Relaxed crystal structures

Ba6Mg7F26 (Immm), relaxed in r2SCAN+rVV10:
{"group": "Immm", "cell": {"a": 5.815, "b": 12.081, "c": 14.904}, "sites": [["Ba", "4i", 0, 0, 0.1469], ["Ba", "8l", 0, 0.2404, 0.3509], ["Mg", "2b", 0, 0.5, 0.5], ["Mg", "4f", 0.2538, 0.5, 0], ["Mg", "4g", 0, 0.2329, 0], ["Mg", "4j", 0.5, 0, 0.2789], ["F", "4i", 0, 0, 0.4103], ["F", "4j", 0.5, 0, 0.1309], ["F", "4j", 0.5, 0, 0.4109], ["F", "8l", 0, 0.2201, 0.1283], ["F", "8n", 0.2507, 0.1125, 0], ["F", "8n", 0.2572, 0.3367, 0], ["F", "16o", 0.2326, 0.3863, 0.2419]]}

BaSiF6 (R-3m), relaxed in r2SCAN+rVV10:
{"group": "R-3m", "cell": {"a": 7.15, "c": 6.938}, "sites": [["Ba", "3a", 0, 0, 0], ["Si", "3b", 0, 0, 0.5], ["F", "18h", 0.8895, 0.1105, 0.3563]]}

Mg(BF4)F (C2/c), relaxed in r2SCAN+rVV10:
{"group": "C2/c", "cell": {"a": 7.311, "b": 6.921, "c": 7.169, "beta": 119.79}, "sites": [["Mg", "4b", 0, 0.5, 0], ["B", "4e", 0, 0.1028, 0.25], ["F", "8f", 0.1794, -0.0129, 0.3328], ["F", "8f", -0.0106, 0.2194, 0.0842], ["F", "4e", 0, 0.5792, 0.25]]}

MgTaF7 (Imma), relaxed in r2SCAN+rVV10:
{"group": "Imma", "cell": {"a": 7.241, "b": 11.202, "c": 6.611}, "sites": [["Mg", "4c", 0.25, 0.25, 0.25], ["Ta", "4a", 0, 0, 0], ["F", "4e", 0, 0.25, 0.3245], ["F", "8h", 0, -0.0369, 0.276], ["F", "16j", 0.1868, 0.1194, 0.046]]}

K2Ba3F8 (P-3m1), relaxed in r2SCAN+rVV10:
{"group": "P-3m1", "cell": {"a": 4.394, "c": 15.834}, "sites": [["Ba", "1a", 0, 0, 0], ["Ba", "2d", "1/3", "2/3", 0.2223], ["K", "2d", "2/3", "1/3", 0.4235], ["F", "2d", "1/3", "2/3", 0.0556], ["F", "2c", 0, 0, 0.1673], ["F", "2d", "2/3", "1/3", 0.2678], ["F", "2d", "1/3", "2/3", 0.4072]]}

Rb2Ba5F12 (R-3m), relaxed in r2SCAN+rVV10:
{"group": "R-3m", "cell": {"a": 4.421, "c": 69.606}, "sites": [["Ba", "3a", 0, 0, 0], ["Ba", "6c", 0, 0, 0.3838], ["Ba", "6c", 0, 0, 0.7674], ["Rb", "6c", 0, 0, 0.1483], ["F", "6c", 0, 0, 0.3456], ["F", "6c", 0, 0, 0.0382], ["F", "6c", 0, 0, 0.7295], ["F", "6c", 0, 0, 0.4218], ["F", "6c", 0, 0, 0.1111], ["F", "6c", 0, 0, 0.8087]]}

Tl2Ba5F12 (R-3m), relaxed in r2SCAN+rVV10:
{"group": "R-3m", "cell": {"a": 4.345, "c": 71.861}, "sites": [["Ba", "3a", 0, 0, 0], ["Ba", "6c", 0, 0, 0.383], ["Ba", "6c", 0, 0, 0.766], ["Tl", "6c", 0, 0, 0.146], ["F", "6c", 0, 0, 0.3458], ["F", "6c", 0, 0, 0.0372], ["F", "6c", 0, 0, 0.7288], ["F", "6c", 0, 0, 0.4202], ["F", "6c", 0, 0, 0.1118], ["F", "6c", 0, 0, 0.8028]]}

TlBa2F5 (R3m), relaxed in r2SCAN+rVV10:
{"group": "R3m", "cell": {"a": 4.342, "c": 93.079}, "sites": [["Ba", "3a", 0, 0, 0], ["Ba", "3a", 0, 0, 0.705], ["Ba", "3a", 0, 0, 0.4101], ["Ba", "3a", 0, 0, 0.1151], ["Ba", "3a", 0, 0, 0.8201], ["Ba", "3a", 0, 0, 0.5252], ["Tl", "3a", 0, 0, 0.2279], ["Tl", "3a", 0, 0, 0.5925], ["Tl", "3a", 0, 0, 0.2972], ["F", "3a", 0, 0, 0.6766], ["F", "3a", 0, 0, 0.3816], ["F", "3a", 0, 0, 0.0866], ["F", "3a", 0, 0, 0.7917], ["F", "3a", 0, 0, 0.4967], ["F", "3a", 0, 0, 0.2015], ["F", "3a", 0, 0, 0.3242], ["F", "3a", 0, 0, 0.029], ["F", "3a", 0, 0, 0.734], ["F", "3a", 0, 0, 0.439], ["F", "3a", 0, 0, 0.144], ["F", "3a", 0, 0, 0.8491], ["F", "3a", 0, 0, 0.554], ["F", "3a", 0, 0, 0.2641], ["F", "3a", 0, 0, 0.9715]]}

K2Ba5F12 (R-3m), relaxed in r2SCAN+rVV10:
{"group": "R-3m", "cell": {"a": 4.382, "c": 68.841}, "sites": [["Ba", "3a", 0, 0, 0], ["Ba", "6c", 0, 0, 0.3848], ["Ba", "6c", 0, 0, 0.7693], ["K", "6c", 0, 0, 0.1491], ["F", "6c", 0, 0, 0.3461], ["F", "6c", 0, 0, 0.0387], ["F", "6c", 0, 0, 0.731], ["F", "6c", 0, 0, 0.4233], ["F", "6c", 0, 0, 0.1133], ["F", "6c", 0, 0, 0.8119]]}

TlBa2F5 (Cm), relaxed in r2SCAN+rVV10:
{"group": "Cm", "cell": {"a": 7.541, "b": 13.106, "c": 16.634, "beta": 90.14}, "sites": [["Ba", "2a", 0, 0, 0], ["Ba", "4b", 0.0019, 0.334, -0.0006], ["Ba", "2a", 0.3355, 0, 0.2139], ["Ba", "4b", 0.3359, 0.3323, 0.2132], ["Ba", "2a", 0.6673, 0, 0.7819], ["Ba", "4b", 0.6667, 0.3342, 0.7877], ["Ba", "2a", 0.685, 0, 0.4229], ["Tl", "4b", 0.6615, 0.3412, 0.4185], ["Tl", "2a", 0.3132, 0, 0.5833], ["Tl", "4b", 0.3437, 0.3306, 0.5857], ["F", "2a", 0.3353, 0, 0.0535], ["F", "4b", 0.3351, 0.3331, 0.0529], ["F", "2a", 0.6675, 0, 0.9441], ["F", "4b", 0.6673, 0.3337, 0.9475], ["F", "2a", 0.0007, 0, 0.1602], ["F", "4b", 0.0024, 0.3338, 0.16], ["F", "2a", 0.9987, 0, 0.8395], ["F", "4b", 1.0016, 0.3339, 0.8392], ["F", "2a", 0.6701, 0, 0.2673], ["F", "4b", 0.6691, 0.3349, 0.2663], ["F", "2a", 0.3356, 0, 0.7337], ["F", "4b", 0.331, 0.3317, 0.7337], ["F", "2a", 0.3526, 0, 0.3759], ["F", "4b", 0.3351, 0.3427, 0.3719], ["F", "2a", 0.6921, 0, 0.6149], ["F", "4b", 0.6522, 0.348, 0.6308], ["F", "2a", 0.994, 0, 0.4887]]}

K2Ba5F12 (R-3m), relaxed in r2SCAN+rVV10:
{"group": "R-3m", "cell": {"a": 4.379, "c": 137.987}, "sites": [["K", "6c", 0, 0, 0.3432], ["K", "6c", 0, 0, 0.6948], ["Ba", "6c", 0, 0, 0.3846], ["Ba", "6c", 0, 0, 0.0768], ["Ba", "6c", 0, 0, 0.7692], ["Ba", "6c", 0, 0, 0.4615], ["Ba", "6c", 0, 0, 0.1538], ["F", "6c", 0, 0, 0.6758], ["F", "6c", 0, 0, 0.363], ["F", "6c", 0, 0, 0.7127], ["F", "6c", 0, 0, 0.0576], ["F", "6c", 0, 0, 0.4037], ["F", "6c", 0, 0, 0.7498], ["F", "6c", 0, 0, 0.0961], ["F", "6c", 0, 0, 0.4422], ["F", "6c", 0, 0, 0.7885], ["F", "6c", 0, 0, 0.1345], ["F", "6c", 0, 0, 0.4808], ["F", "6c", 0, 0, 0.8269]]}

K2Ba5F12 (P1), relaxed in r2SCAN+rVV10:
{"group": "P1", "cell": {"a": 7.477, "b": 7.552, "c": 7.525, "alpha": 100.08, "beta": 99.77, "gamma": 99.62}, "sites": [["K", "1a", 0, 0, 0], ["K", "1a", 0.1365, 0.2851, 0.5947], ["Ba", "1a", 0.6032, 0.1332, 0.2899], ["Ba", "1a", 0.2872, 0.5908, 0.1243], ["Ba", "1a", 0.8634, 0.7049, 0.3932], ["Ba", "1a", 0.3918, 0.8579, 0.7026], ["Ba", "1a", 0.7114, 0.391, 0.8515], ["F", "1a", 0.3277, 0.9129, 0.0505], ["F", "1a", 0.0484, 0.3221, 0.9199], ["F", "1a", 0.9112, 0.0377, 0.323], ["F", "1a", 0.6679, 0.0771, 0.9447], ["F", "1a", 0.9465, 0.6684, 0.0723], ["F", "1a", 0.0699, 0.9231, 0.6757], ["F", "1a", 0.4324, 0.5639, 0.8247], ["F", "1a", 0.8115, 0.416, 0.5439], ["F", "1a", 0.5496, 0.8145, 0.4058], ["F", "1a", 0.5844, 0.4373, 0.1691], ["F", "1a", 0.1787, 0.5896, 0.434], ["F", "1a", 0.4516, 0.167, 0.5827]]}
